Relaxed structures from a DFT study of these cases:
- tricarbonyl(trimethylenemethane)ruthenium adsorbed on a full inhibitor layer of ethanol (bound by EtOH → C2H5O* + ½ H2; 5.4 per nm²) on bare Co(0001)
- the reaction Ru(tmm)(CO)3 → C7H5O3Ru* + H* (by C-H scission; Ru(tmm)(CO)3 = tricarbonyl(trimethylenemethane)ruthenium) at a full inhibitor layer of ethanol (bound by EtOH → C2H5O* + ½ H2; 5.4 per nm²) on bare Co(0001)
- the reaction Ru(tmm)(CO)3 → Ru(tmm)(CO)2* + CO* (Ru(tmm)(CO)3 = tricarbonyl(trimethylenemethane)ruthenium) at a full inhibitor layer of ethanol (bound by EtOH → C2H5O* + ½ H2; 5.4 per nm²) on bare Co(0001)
- tricarbonyl(trimethylenemethane)ruthenium adsorbed on a full inhibitor layer of ethanol (bound by EtOH → C2H5O* + ½ H2; 5.4 per nm²), less one molecule per cell, on bare Co(0001)
- the reaction Ru(tmm)(CO)3 → C7H5O3Ru* + H* (by C-H scission; Ru(tmm)(CO)3 = tricarbonyl(trimethylenemethane)ruthenium) at a full inhibitor layer of ethanol (bound by EtOH → C2H5O* + ½ H2; 5.4 per nm²), less one molecule per cell, on bare Co(0001)
- the reaction Ru(tmm)(CO)3 → Ru(tmm)(CO)2* + CO* (Ru(tmm)(CO)3 = tricarbonyl(trimethylenemethane)ruthenium) at a full inhibitor layer of ethanol (bound by EtOH → C2H5O* + ½ H2; 5.4 per nm²), less one molecule per cell, on bare Co(0001)

They can include metastable forms and reference structures, such as a clean host or a free molecule. Learned potentials proposed many of the starting structures, and made any amorphous part.

A slab (C23Co112H46O11Ru, net moment 202.6 μB), relaxed in r2SCAN+rVV10 with the first 56 atoms held:
193
Lattice="13.0347 0 0 -6.5174 11.2884 0 0 0 27.5" pbc="T T F"
Co 3.724 0.537 6
Co 10.242 0.537 6
Co -0.466 1.344 6
Co 6.052 1.344 6
Co 1.862 2.15 6
Co 8.38 2.15 6
Co 4.19 2.957 6
Co 10.707 2.957 6
Co 0 3.763 6
Co 6.517 3.763 6
Co 2.328 4.569 6
Co 8.845 4.569 6
Co -1.862 5.375 6
Co 4.655 5.375 6
Co 0.465 6.182 6
Co 6.983 6.182 6
Co -3.724 6.988 6
Co 2.793 6.988 6
Co -1.397 7.794 6
Co 5.121 7.794 6
Co 0.931 8.601 6
Co 7.448 8.601 6
Co -3.259 9.407 6
Co 3.259 9.407 6
Co -0.931 10.213 6
Co 5.586 10.213 6
Co -5.121 11.02 6
Co 1.397 11.02 6
Co 5.121 0.269 8.001
Co 11.638 0.269 8.001
Co 0.931 1.075 8.001
Co 7.448 1.075 8.001
Co 3.259 1.881 8.001
Co 9.776 1.881 8.001
Co -0.931 2.688 8.001
Co 5.586 2.688 8.001
Co 1.397 3.494 8.001
Co 7.914 3.494 8.001
Co 3.724 4.3 8.001
Co 10.242 4.3 8.001
Co -0.465 5.107 8.001
Co 6.052 5.107 8.001
Co 1.862 5.913 8.001
Co 8.38 5.913 8.001
Co -2.328 6.719 8.001
Co 4.19 6.719 8.001
Co 0 7.526 8.001
Co 6.517 7.526 8.001
Co -4.19 8.332 8.001
Co 2.328 8.332 8.001
Co -1.862 9.138 8.001
Co 4.655 9.138 8.001
Co 0.466 9.945 8.001
Co 6.983 9.945 8.001
Co -3.724 10.751 8.001
Co 2.793 10.751 8.001
Co 10.25 0.548 10.047
Co 3.709 0.562 10.028
Co -0.45 1.341 10.041
Co 6.071 1.353 10.041
Co 10.717 2.961 10.049
Co 0.026 3.788 10.043
Co 4.664 5.388 10.04
Co 0.45 6.207 10.028
Co 6.99 6.193 10.048
Co -3.708 6.986 10.042
Co 2.813 6.997 10.044
Co -3.232 9.433 10.043
Co 1.404 11.031 10.04
Co 8.397 2.147 10.11
Co 1.861 2.161 10.101
Co 4.21 2.961 10.067
Co 6.54 3.789 10.076
Co 2.343 4.565 10.067
Co 8.85 4.568 10.052
Co -1.854 5.381 10.057
Co -1.397 7.804 10.103
Co 5.139 7.792 10.111
Co 0.952 8.605 10.072
Co 7.459 8.606 10.051
Co 3.282 9.431 10.076
Co -0.913 10.208 10.067
Co 5.593 10.213 10.054
Co -5.109 11.024 10.059
Co 5.072 0.284 11.904
Co -0.87 2.701 11.918
Co 1.81 5.929 11.905
Co -4.128 8.345 11.917
Co 11.641 0.252 11.981
Co 0.889 1.108 12.022
Co 3.3 1.915 12.034
Co 9.83 1.939 12.046
Co 5.633 2.707 11.994
Co 10.216 4.264 12.011
Co -0.42 5.112 12.03
Co 5.981 5.118 12.027
Co 8.384 5.893 11.976
Co -2.371 6.752 12.029
Co 0.041 7.558 12.038
Co 6.578 7.583 12.05
Co 2.378 8.349 12.001
Co 6.96 9.914 12.014
Co -3.673 10.758 12.041
Co 2.718 10.761 12.022
Co 7.393 1.058 12.051
Co 1.402 3.51 12.108
Co 7.946 3.47 12.055
Co 3.738 4.318 12.058
Co 4.137 6.704 12.054
Co 4.69 9.116 12.053
Co -1.858 9.154 12.103
Co 0.479 9.958 12.066
O 10.267 0.513 13.395
O -1.873 5.376 13.378
O 7.02 6.155 13.4
O -5.122 11.034 13.378
O 6.944 2.441 13.456
O 2.83 3.21 13.473
O 3.698 8.09 13.465
O -0.446 8.852 13.477
H 5.019 1.017 14.624
H 1.792 6.656 14.632
H -1.192 3.235 14.693
C 7.45 5.986 14.744
C 10.648 0.325 14.751
C 6.57 2.489 14.827
H 7.872 4.978 14.842
C -1.784 5.283 14.792
C 3.322 8.143 14.834
H 4.58 10.618 14.841
C -5.196 11.031 14.797
C 2.909 3.177 14.894
H 8.26 6.703 14.935
C -0.417 8.779 14.899
H 6.575 9.307 14.863
H 11.424 1.062 14.991
H 5.893 3.342 14.965
H 10.119 3.466 15.009
H -4.74 8.946 15.04
H 2.637 8.989 14.967
H 6.586 0.362 15.093
H 0.551 0.46 15.099
H -0.818 5.699 15.098
H 3.36 6.02 15.13
H -2.483 8.239 15.135
H 2.283 0.094 15.192
C 5.904 1.2 15.243
H 3.27 2.189 15.197
H 0.848 2.698 15.23
C -1.916 3.846 15.238
H 3.656 3.913 15.213
H 1.187 4.43 15.182
H -2.575 5.904 15.234
H -0.032 7.797 15.188
H -2.182 9.978 15.184
C 2.668 6.852 15.26
H 0.291 9.532 15.267
C -5.526 9.653 15.316
H 7.467 2.677 15.426
H 4.219 8.343 15.435
H 2.158 11.072 15.399
C 1.567 3.465 15.521
H 5.497 5.505 15.499
C -1.789 9.006 15.489
H 9.076 1.487 15.65
H 5.932 7.214 15.637
C 9.472 0.472 15.685
C 6.314 6.197 15.715
H 5.605 1.234 16.295
H -1.726 3.743 16.311
H 2.35 6.896 16.306
H 7.403 9.664 16.403
H 1.647 3.479 16.612
H -1.744 8.968 16.582
H 9.774 0.251 16.712
H 6.651 6.028 16.741
O 8.592 4.043 17.397
O -0.282 6.314 17.582
C 9.194 4.805 18.001
C -1.284 6.197 18.12
O -4.24 8.62 18.324
C -3.73 7.629 18.578
Ru -2.889 6.007 19.146
H 10.378 3.507 20.509
C -2.123 4.448 20.563
H -1.043 4.381 20.599
H 8.281 4.749 20.903
C 8.861 5.661 20.947
C -2.054 6.807 21.064
H -0.972 6.793 21.112
C -2.764 5.571 21.174
H 8.335 6.545 21.284
H -2.533 7.716 21.405

A slab (C23Co112H46O11Ru, net moment 202.6 μB), relaxed in r2SCAN+rVV10 with the first 56 atoms held:
193
Lattice="13.0347 0 0 -6.5174 11.2884 0 0 0 27.5" pbc="T T F"
Co 3.724 0.537 6
Co 10.242 0.537 6
Co -0.466 1.344 6
Co 6.052 1.344 6
Co 1.862 2.15 6
Co 8.38 2.15 6
Co 4.19 2.957 6
Co 10.707 2.957 6
Co 0 3.763 6
Co 6.517 3.763 6
Co 2.328 4.569 6
Co 8.845 4.569 6
Co -1.862 5.375 6
Co 4.655 5.375 6
Co 0.465 6.182 6
Co 6.983 6.182 6
Co -3.724 6.988 6
Co 2.793 6.988 6
Co -1.397 7.794 6
Co 5.121 7.794 6
Co 0.931 8.601 6
Co 7.448 8.601 6
Co -3.259 9.407 6
Co 3.259 9.407 6
Co -0.931 10.213 6
Co 5.586 10.213 6
Co -5.121 11.02 6
Co 1.397 11.02 6
Co 5.121 0.269 8.001
Co 11.638 0.269 8.001
Co 0.931 1.075 8.001
Co 7.448 1.075 8.001
Co 3.259 1.881 8.001
Co 9.776 1.881 8.001
Co -0.931 2.688 8.001
Co 5.586 2.688 8.001
Co 1.397 3.494 8.001
Co 7.914 3.494 8.001
Co 3.724 4.3 8.001
Co 10.242 4.3 8.001
Co -0.465 5.107 8.001
Co 6.052 5.107 8.001
Co 1.862 5.913 8.001
Co 8.38 5.913 8.001
Co -2.328 6.719 8.001
Co 4.19 6.719 8.001
Co 0 7.526 8.001
Co 6.517 7.526 8.001
Co -4.19 8.332 8.001
Co 2.328 8.332 8.001
Co -1.862 9.138 8.001
Co 4.655 9.138 8.001
Co 0.466 9.945 8.001
Co 6.983 9.945 8.001
Co -3.724 10.751 8.001
Co 2.793 10.751 8.001
Co 10.251 0.548 10.046
Co 3.709 0.563 10.028
Co -0.451 1.341 10.037
Co 6.073 1.352 10.042
Co 10.719 2.962 10.047
Co 0.027 3.787 10.042
Co 4.663 5.387 10.039
Co 0.45 6.208 10.026
Co 6.991 6.193 10.045
Co -3.71 6.987 10.037
Co 2.815 6.996 10.043
Co 7.46 8.607 10.049
Co -3.232 9.433 10.043
Co 1.404 11.03 10.038
Co 8.396 2.146 10.109
Co 1.864 2.162 10.102
Co 4.209 2.961 10.068
Co 6.54 3.789 10.074
Co 2.343 4.564 10.066
Co 8.851 4.567 10.05
Co -1.855 5.38 10.054
Co -1.395 7.805 10.102
Co 5.138 7.79 10.11
Co 0.951 8.605 10.07
Co 3.283 9.432 10.074
Co -0.914 10.208 10.065
Co 5.594 10.213 10.053
Co -5.111 11.023 10.056
Co 5.072 0.285 11.901
Co -0.868 2.702 11.915
Co 1.811 5.929 11.903
Co -4.127 8.348 11.916
Co 11.641 0.253 11.979
Co 0.888 1.109 12.018
Co 3.303 1.916 12.039
Co 9.83 1.941 12.047
Co 5.634 2.705 11.993
Co 10.218 4.266 12.014
Co -0.421 5.113 12.03
Co 5.981 5.12 12.022
Co 8.384 5.895 11.974
Co -2.372 6.754 12.021
Co 0.044 7.558 12.039
Co 6.574 7.586 12.047
Co 2.378 8.348 11.994
Co 6.962 9.915 12.018
Co -3.674 10.758 12.041
Co 2.721 10.763 12.02
Co 7.393 1.061 12.058
Co 1.401 3.512 12.11
Co 7.946 3.471 12.053
Co 3.737 4.316 12.057
Co 4.135 6.707 12.06
Co 4.689 9.116 12.054
Co -1.857 9.156 12.104
Co 0.478 9.958 12.062
O 10.267 0.513 13.393
O -1.873 5.385 13.373
O 7.021 6.157 13.391
O -5.125 11.04 13.378
O 6.951 2.451 13.459
O 2.827 3.214 13.475
O 3.696 8.1 13.466
O -0.442 8.852 13.475
H 1.787 6.681 14.643
H 5.039 1.049 14.651
H -1.187 3.279 14.732
C 7.429 6.029 14.746
C 10.652 0.363 14.752
C 6.573 2.54 14.827
C -1.796 5.322 14.788
C 3.298 8.189 14.828
C -5.191 11.055 14.797
C 2.914 3.215 14.896
H 5.892 3.393 14.936
H 7.873 5.035 14.876
H 8.216 6.771 14.935
C -0.399 8.83 14.898
H 2.603 9.031 14.924
H 6.619 9.303 14.9
H 4.598 10.664 14.866
H 11.416 1.116 14.975
H 10.12 3.502 15.027
H 0.54 0.469 15.094
H -0.837 5.754 15.093
H -4.686 8.985 15.056
H -2.176 10.018 15.142
H 2.282 0.146 15.182
H 6.6 0.425 15.181
H 3.292 2.24 15.22
H 3.651 3.971 15.193
H 1.172 4.447 15.164
H -2.597 5.945 15.21
H 3.352 6.077 15.191
H -0.004 7.861 15.217
H -2.455 8.275 15.189
H 0.307 9.6 15.231
C 5.91 1.262 15.281
H 0.863 2.71 15.261
C -1.921 3.893 15.259
C 2.649 6.905 15.281
C -5.484 9.675 15.335
H 7.467 2.752 15.424
H 4.182 8.417 15.439
H 2.179 11.081 15.432
C 1.571 3.497 15.525
H 5.496 5.484 15.514
H 5.827 7.219 15.526
C -1.767 9.067 15.493
H 9.047 1.516 15.597
C 9.473 0.516 15.682
C 6.267 6.236 15.687
H 5.587 1.338 16.324
H -1.742 3.81 16.336
H 2.31 6.979 16.318
H -5.573 9.694 16.424
H 1.659 3.541 16.615
H -1.708 9.089 16.585
H 9.783 0.356 16.718
H 6.597 6.165 16.727
O 8.567 4.244 17.392
O -0.214 6.329 17.541
C 9.201 4.98 17.996
C -1.216 6.257 18.089
O -4.062 8.81 18.36
C -3.594 7.795 18.6
Ru -2.814 6.132 19.134
H 10.366 3.616 20.475
H -1.013 4.411 20.529
C -2.09 4.529 20.522
H 8.34 4.948 20.926
C 8.963 5.832 20.962
C -1.9 6.879 21.037
H -0.819 6.814 21.059
C -2.663 5.675 21.156
H 8.486 6.737 21.319
H -2.329 7.806 21.396

A slab (C23Co112H46O11Ru, net moment 202.9 μB), relaxed in r2SCAN+rVV10 with the first 56 atoms held:
193
Lattice="13.0347 0 0 -6.5174 11.2884 0 0 0 27.5" pbc="T T F"
Co 3.724 0.537 6
Co 10.242 0.537 6
Co -0.466 1.344 6
Co 6.052 1.344 6
Co 1.862 2.15 6
Co 8.38 2.15 6
Co 4.19 2.957 6
Co 10.707 2.957 6
Co 0 3.763 6
Co 6.517 3.763 6
Co 2.328 4.569 6
Co 8.845 4.569 6
Co -1.862 5.375 6
Co 4.655 5.375 6
Co 0.465 6.182 6
Co 6.983 6.182 6
Co -3.724 6.988 6
Co 2.793 6.988 6
Co -1.397 7.794 6
Co 5.121 7.794 6
Co 0.931 8.601 6
Co 7.448 8.601 6
Co -3.259 9.407 6
Co 3.259 9.407 6
Co -0.931 10.213 6
Co 5.586 10.213 6
Co -5.121 11.02 6
Co 1.397 11.02 6
Co 5.121 0.269 8.001
Co 11.638 0.269 8.001
Co 0.931 1.075 8.001
Co 7.448 1.075 8.001
Co 3.259 1.881 8.001
Co 9.776 1.881 8.001
Co -0.931 2.688 8.001
Co 5.586 2.688 8.001
Co 1.397 3.494 8.001
Co 7.914 3.494 8.001
Co 3.724 4.3 8.001
Co 10.242 4.3 8.001
Co -0.465 5.107 8.001
Co 6.052 5.107 8.001
Co 1.862 5.913 8.001
Co 8.38 5.913 8.001
Co -2.328 6.719 8.001
Co 4.19 6.719 8.001
Co 0 7.526 8.001
Co 6.517 7.526 8.001
Co -4.19 8.332 8.001
Co 2.328 8.332 8.001
Co -1.862 9.138 8.001
Co 4.655 9.138 8.001
Co 0.466 9.945 8.001
Co 6.983 9.945 8.001
Co -3.724 10.751 8.001
Co 2.793 10.751 8.001
Co 10.251 0.54 10.039
Co 4.205 2.949 10.049
Co 2.356 4.562 10.029
Co 8.84 4.577 10.014
Co 6.974 6.184 10.049
Co -3.742 7.003 10.007
Co 0.956 8.577 10.028
Co 7.433 8.597 10.025
Co -0.912 10.206 10.017
Co 5.578 10.219 9.997
Co 1.428 11.042 10.021
Co 3.721 0.519 10.083
Co 6.048 1.346 10.064
Co -0.445 1.364 10.05
Co 1.871 2.18 10.072
Co 8.401 2.156 10.08
Co 10.721 2.954 10.054
Co 0.017 3.806 10.111
Co 6.528 3.764 10.088
Co -1.844 5.393 10.08
Co 4.652 5.387 10.054
Co 0.468 6.181 10.087
Co 2.794 6.998 10.089
Co -1.374 7.793 10.051
Co 5.121 7.793 10.081
Co -3.262 9.431 10.055
Co 3.251 9.419 10.11
Co -5.088 11.036 10.08
Co 0.532 9.99 11.907
Co 5.165 0.23 11.954
Co 11.719 0.253 11.971
Co 0.966 1.079 12.033
Co 7.437 1.072 11.999
Co 3.311 1.84 11.987
Co 9.829 1.902 12.01
Co -0.857 2.717 12.024
Co 7.938 3.448 12.04
Co 3.797 4.282 12.045
Co 10.219 4.3 11.961
Co 6.02 5.094 11.993
Co 1.864 5.865 11.956
Co 8.43 5.864 12.001
Co 4.191 6.724 12.032
Co -2.425 6.782 11.971
Co -4.206 8.339 11.971
Co -1.842 9.129 11.964
Co 4.666 9.111 12.013
Co 6.933 9.938 11.953
Co 2.831 10.8 12.026
Co 5.592 2.703 12.079
Co 1.388 3.491 12.06
Co -0.006 7.478 12.095
Co 6.552 7.555 12.051
Co 2.416 8.332 12.138
Co -0.567 5.149 12.244
Co -3.71 10.656 12.343
O 0.922 8.757 13.345
O 2.377 4.527 13.449
O 7.01 6.121 13.361
C -5.261 9.253 13.401
O 10.307 0.657 13.499
O 2.359 0.981 13.474
O 7.042 2.353 13.466
O -1.595 3.902 13.463
C -1.625 7.267 13.642
O 3.951 8.013 13.572
C -2.097 10.22 13.592
O -0.651 6.577 14.02
O -1.384 11.128 14.021
Ru -2.943 8.536 14.201
H 11.788 1.723 14.432
H 5.529 11.284 14.425
C 11.277 0.768 14.564
C 2.167 5.303 14.649
H 2.797 6.193 14.57
O -5.204 9.1 14.611
H 10.187 4.891 14.735
H 1.128 5.633 14.658
H 5.641 8.088 14.738
H 4.681 9.547 14.725
H 0.976 11.014 14.695
C 2.606 1.319 14.846
C -2.21 4.002 14.755
H 5.718 4.307 14.769
C 7.081 5.955 14.776
C 4.616 8.458 14.771
C 0.801 8.9 14.762
H 2.864 2.377 14.865
C 7.411 2.378 14.853
H 10.17 3.134 14.868
H 2.513 10.177 14.864
H 8.274 1.717 14.963
H 7.982 5.377 15.006
H 4.962 5.867 14.992
H -0.258 8.906 15.017
H 7.742 3.393 15.087
H 3.476 0.754 15.176
H 7.205 6.941 15.228
H 1.243 8.015 15.226
C 1.471 10.174 15.18
C 5.832 5.272 15.261
H 0.565 1.644 15.398
H 5.356 2.446 15.514
H -5.396 11.269 15.646
C 1.408 1.031 15.712
H 6.128 0.891 15.777
C 6.294 1.963 15.789
H -0.625 5.001 15.82
H -0.531 3.23 15.868
C -1.209 4.083 15.881
C 2.465 4.555 15.926
C 10.718 0.673 15.969
H 3.487 4.176 15.952
H -2.631 6.282 15.987
C -3.008 7.298 15.978
H 9.907 1.382 16.139
H 1.773 3.727 16.076
C 3.973 8.062 16.086
C -2.681 9.565 16.124
H 3.916 6.985 16.227
H -4.073 7.355 16.207
H 2.977 8.479 16.207
H -2.009 10.417 16.192
H 3.841 10.966 16.216
H 5.851 5.127 16.345
H 1.421 10.312 16.264
H -3.71 9.818 16.382
H 11.526 0.917 16.665
C -2.203 8.3 16.68
H 1.639 1.264 16.755
H 6.552 2.269 16.806
H -1.738 4.077 16.838
H 2.335 5.246 16.764
H 4.602 8.462 16.887
C -1.086 8.087 17.402
H -0.755 7.082 17.637
H -0.485 8.916 17.76

A slab (C16Co112H40O8, net moment 202.6 μB), relaxed in r2SCAN+rVV10 with the first 56 atoms held:
176
Lattice="13.0347 0 0 -6.5174 11.2884 0 0 0 25" pbc="T T F"
Co 3.724 0.537 6
Co 10.242 0.537 6
Co -0.466 1.344 6
Co 6.052 1.344 6
Co 1.862 2.15 6
Co 8.38 2.15 6
Co 4.19 2.957 6
Co 10.707 2.957 6
Co 0 3.763 6
Co 6.517 3.763 6
Co 2.328 4.569 6
Co 8.845 4.569 6
Co -1.862 5.375 6
Co 4.655 5.375 6
Co 0.465 6.182 6
Co 6.983 6.182 6
Co -3.724 6.988 6
Co 2.793 6.988 6
Co -1.397 7.794 6
Co 5.121 7.794 6
Co 0.931 8.601 6
Co 7.448 8.601 6
Co -3.259 9.407 6
Co 3.259 9.407 6
Co -0.931 10.213 6
Co 5.586 10.213 6
Co -5.121 11.02 6
Co 1.397 11.02 6
Co 5.121 0.269 8.001
Co 11.638 0.269 8.001
Co 0.931 1.075 8.001
Co 7.448 1.075 8.001
Co 3.259 1.881 8.001
Co 9.776 1.881 8.001
Co -0.931 2.688 8.001
Co 5.586 2.688 8.001
Co 1.397 3.494 8.001
Co 7.914 3.494 8.001
Co 3.724 4.3 8.001
Co 10.242 4.3 8.001
Co -0.465 5.107 8.001
Co 6.052 5.107 8.001
Co 1.862 5.913 8.001
Co 8.38 5.913 8.001
Co -2.328 6.719 8.001
Co 4.19 6.719 8.001
Co 0 7.526 8.001
Co 6.517 7.526 8.001
Co -4.19 8.332 8.001
Co 2.328 8.332 8.001
Co -1.862 9.138 8.001
Co 4.655 9.138 8.001
Co 0.466 9.945 8.001
Co 6.983 9.945 8.001
Co -3.724 10.751 8.001
Co 2.793 10.751 8.001
Co 10.247 0.549 10.043
Co -0.448 1.354 10.033
Co 0.021 3.776 10.03
Co 0.473 6.196 10.016
Co 2.816 7.017 10.034
Co 3.726 0.546 10.055
Co 6.073 1.352 10.091
Co 1.881 2.156 10.088
Co 8.402 2.16 10.079
Co 4.222 2.965 10.081
Co 10.718 2.974 10.059
Co 6.519 3.787 10.06
Co 2.342 4.577 10.06
Co 8.876 4.575 10.053
Co -1.86 5.387 10.075
Co 4.658 5.38 10.07
Co 7.003 6.206 10.075
Co -3.703 7.012 10.061
Co -1.395 7.811 10.06
Co 5.125 7.814 10.104
Co 0.944 8.623 10.058
Co 7.464 8.605 10.076
Co -3.249 9.418 10.08
Co 3.274 9.418 10.063
Co -0.918 10.222 10.052
Co 5.602 10.21 10.061
Co -5.112 11.02 10.054
Co 1.398 11.034 10.062
Co 11.651 0.279 11.912
Co -0.416 5.127 11.943
Co 1.872 5.966 11.925
Co 0.018 7.508 11.939
Co 5.077 0.329 12.003
Co 0.902 1.109 11.996
Co 9.824 1.829 12.03
Co 3.314 1.909 12.046
Co -0.855 2.698 11.985
Co 7.894 3.541 11.987
Co 3.694 4.284 12.033
Co 10.283 4.297 12.047
Co 6.057 5.154 12.026
Co 8.403 5.852 11.985
Co -2.253 6.714 12.046
Co 4.171 6.682 12.038
Co -4.211 8.347 12.03
Co 2.3 8.311 12.02
Co -1.87 9.131 12.014
Co 0.493 9.969 12.013
Co -3.716 10.765 12.009
Co 2.78 10.793 12.007
Co 7.515 1.111 12.057
Co 5.652 2.696 12.072
Co 1.393 3.51 12.051
Co 6.479 7.559 12.058
Co 4.682 9.186 12.073
Co 6.947 9.911 12.063
O 10.792 2.886 13.438
O -3.739 6.978 13.384
O 3.172 9.412 13.423
O -0.922 10.259 13.368
O -5.104 11.079 13.401
O 7.104 2.444 13.5
O 2.74 3.241 13.463
O 5.563 6.431 13.465
H 11.662 0.532 14.428
H 8.683 3.03 14.664
H 9.987 4.862 14.73
C 1.493 0.219 14.758
C 11.287 2.634 14.755
H -0.697 2.948 14.795
C 7.605 2.872 14.765
C 2.678 3.548 14.847
H 8.005 6.342 14.838
C 9.021 6.744 14.76
H 1.193 8.112 14.755
C 2.769 9.578 14.78
C -1.012 10.399 14.781
H 2.08 10.43 14.82
H 0.904 1.137 14.863
H 2.526 4.631 14.947
C 5.325 6.285 14.86
H -2.918 9.46 14.854
H 5.149 0.123 14.999
H 2.538 0.472 14.971
H 4.813 3.505 15.022
H 7.155 3.845 14.997
H 4.299 5.925 14.993
H 10.067 0.908 15.085
C 11.121 1.183 15.127
H -1.567 8.36 15.143
H 5.008 8.382 15.053
H -0.01 10.299 15.208
H 1.798 3.056 15.278
H 5.995 5.51 15.252
C -3.022 5.768 15.335
H -2.005 6.163 15.3
H 2.755 7.474 15.263
H -3.987 7.698 15.294
C 2.096 8.34 15.329
C -1.948 9.363 15.345
H 3.649 9.843 15.375
H 4.02 2.011 15.519
C 3.942 3.099 15.541
H 10.734 3.255 15.467
H 6.456 10.222 15.491
H 7.762 0.909 15.624
C 5.544 7.592 15.577
H 6.599 7.857 15.58
H -4.96 9.533 15.607
C -5.536 10.452 15.705
C 7.335 1.881 15.873
H 11.498 0.998 16.137
H 6.269 1.756 16.053
H 9.758 5.518 16.369
H 1.823 8.497 16.378
H -2.076 9.489 16.424
H 3.959 3.432 16.583
H 5.188 7.54 16.609
H -5.457 10.802 16.739
H 7.804 2.233 16.797

A slab (C23Co112H46O11Ru, net moment 202.6 μB), relaxed in r2SCAN+rVV10 with the first 56 atoms held:
193
Lattice="13.0347 0 0 -6.5174 11.2884 0 0 0 27.5" pbc="T T F"
Co 3.724 0.537 6
Co 10.242 0.537 6
Co -0.466 1.344 6
Co 6.052 1.344 6
Co 1.862 2.15 6
Co 8.38 2.15 6
Co 4.19 2.957 6
Co 10.707 2.957 6
Co 0 3.763 6
Co 6.517 3.763 6
Co 2.328 4.569 6
Co 8.845 4.569 6
Co -1.862 5.375 6
Co 4.655 5.375 6
Co 0.465 6.182 6
Co 6.983 6.182 6
Co -3.724 6.988 6
Co 2.793 6.988 6
Co -1.397 7.794 6
Co 5.121 7.794 6
Co 0.931 8.601 6
Co 7.448 8.601 6
Co -3.259 9.407 6
Co 3.259 9.407 6
Co -0.931 10.213 6
Co 5.586 10.213 6
Co -5.121 11.02 6
Co 1.397 11.02 6
Co 5.121 0.269 8.001
Co 11.638 0.269 8.001
Co 0.931 1.075 8.001
Co 7.448 1.075 8.001
Co 3.259 1.881 8.001
Co 9.776 1.881 8.001
Co -0.931 2.688 8.001
Co 5.586 2.688 8.001
Co 1.397 3.494 8.001
Co 7.914 3.494 8.001
Co 3.724 4.3 8.001
Co 10.242 4.3 8.001
Co -0.465 5.107 8.001
Co 6.052 5.107 8.001
Co 1.862 5.913 8.001
Co 8.38 5.913 8.001
Co -2.328 6.719 8.001
Co 4.19 6.719 8.001
Co 0 7.526 8.001
Co 6.517 7.526 8.001
Co -4.19 8.332 8.001
Co 2.328 8.332 8.001
Co -1.862 9.138 8.001
Co 4.655 9.138 8.001
Co 0.466 9.945 8.001
Co 6.983 9.945 8.001
Co -3.724 10.751 8.001
Co 2.793 10.751 8.001
Co 3.727 0.542 10.041
Co 4.213 2.97 10.041
Co 0.003 3.791 10.03
Co 6.538 3.8 10.048
Co 7.002 6.203 10.049
Co -3.691 6.999 10.043
Co 2.813 7.009 10.034
Co 7.447 8.613 10.022
Co 3.269 9.409 10.047
Co -5.108 11.025 10.049
Co 10.247 0.543 10.067
Co 6.064 1.334 10.051
Co -0.448 1.362 10.088
Co 1.867 2.152 10.068
Co 8.395 2.159 10.067
Co 10.723 2.984 10.076
Co 2.332 4.577 10.062
Co 8.871 4.555 10.069
Co -1.838 5.389 10.146
Co 4.659 5.38 10.056
Co 0.463 6.186 10.069
Co -1.382 7.797 10.093
Co 5.128 7.819 10.087
Co 0.941 8.597 10.083
Co -3.233 9.424 10.054
Co -0.918 10.207 10.055
Co 5.586 10.24 10.052
Co 1.393 11.024 10.057
Co 8.419 5.91 11.937
Co -4.215 8.353 11.903
Co 5.072 0.305 11.991
Co 11.641 0.318 12.013
Co 0.931 1.105 12.018
Co 7.477 1.099 12.027
Co 3.318 1.899 11.992
Co 9.811 1.894 12.005
Co 5.658 2.683 11.952
Co 1.411 3.462 12.021
Co 7.887 3.493 12.041
Co 3.727 4.268 12.007
Co 6.059 5.153 12.014
Co 1.922 5.972 11.954
Co 4.216 6.685 12.002
Co 0.009 7.499 12.05
Co 6.52 7.559 12.034
Co 2.316 8.339 12.028
Co -1.893 9.097 12.049
Co 4.697 9.207 12.026
Co 6.951 9.919 11.998
Co 0.455 9.955 12.008
Co -3.71 10.752 12.011
Co 2.738 10.769 11.974
Co -0.917 2.726 12.081
Co 10.215 4.349 12.131
Co -0.364 5.104 12.148
Co -2.377 6.763 12.108
H -1.312 4.125 13.056
O 2.813 3.174 13.435
O 5.593 6.514 13.448
O -0.939 10.286 13.39
O -5.122 10.984 13.385
O 11.145 1.612 13.466
O 6.973 2.42 13.525
C 0.663 6.09 13.522
O 3.356 9.259 13.472
O 9.575 5.673 13.568
H 1.773 5.809 13.688
H 3.231 11.179 14.202
H 5.491 3.539 14.408
H 5.289 1.798 14.515
H 0.81 1.896 14.546
H 7.9 4.94 14.516
H 8.047 6.693 14.473
C 6.029 2.601 14.591
C 8.61 5.77 14.629
C 0.346 6.976 14.61
C 3.081 10.153 14.557
H 9.294 3.07 14.746
H -1.759 6.519 14.688
H 7.218 8.729 14.67
H -4.063 8.926 14.698
C -0.557 10.485 14.748
H 6.635 0.059 14.779
C 2.695 2.862 14.824
C 5.374 6.875 14.811
H 4.863 7.837 14.798
H 2.03 10.047 14.825
C -5.188 10.759 14.791
C 11.124 1.973 14.854
H 3.277 1.957 15.025
H -1.299 2.868 14.979
H 0.699 3.589 15.021
H 3.668 5.591 15.01
C -5.003 9.301 15.117
H 0.009 9.607 15.058
H -6.167 11.106 15.141
H 9.068 1.393 15.202
C 1.251 2.662 15.184
C -0.971 7.078 15.175
H 2.402 7.34 15.216
H 2.093 0.083 15.276
H 4.186 0.255 15.339
C 9.724 2.252 15.328
H 6.341 7.011 15.303
H 11.593 1.164 15.425
H 3.137 3.673 15.405
C 1.367 7.496 15.499
H 5.018 9.966 15.484
C 4.568 5.855 15.569
H -1.274 8.018 15.619
H -2.387 9.811 15.664
C -1.739 10.687 15.661
H 5.14 4.949 15.766
C 3.963 9.92 15.763
C 6.623 2.62 15.982
C 9.199 5.758 16.022
H 1.186 8.455 15.969
H 7.339 3.432 16.11
H 7.121 1.681 16.228
H 1.138 2.364 16.23
H 9.864 4.908 16.159
H 3.764 8.955 16.231
H -5.001 9.141 16.199
H -3.285 6.668 16.252
H 9.734 2.533 16.382
H 4.264 6.271 16.532
H 3.768 10.699 16.505
Ru 0.31 5.933 16.571
H 5.81 2.766 16.699
H 8.381 5.667 16.744
H -1.395 10.867 16.683
C -0.811 4.484 17.145
C 1.829 5.071 17.36
O -1.402 3.628 17.638
O 2.703 4.589 17.933
C -0.114 7.077 17.983
O -0.365 7.793 18.847
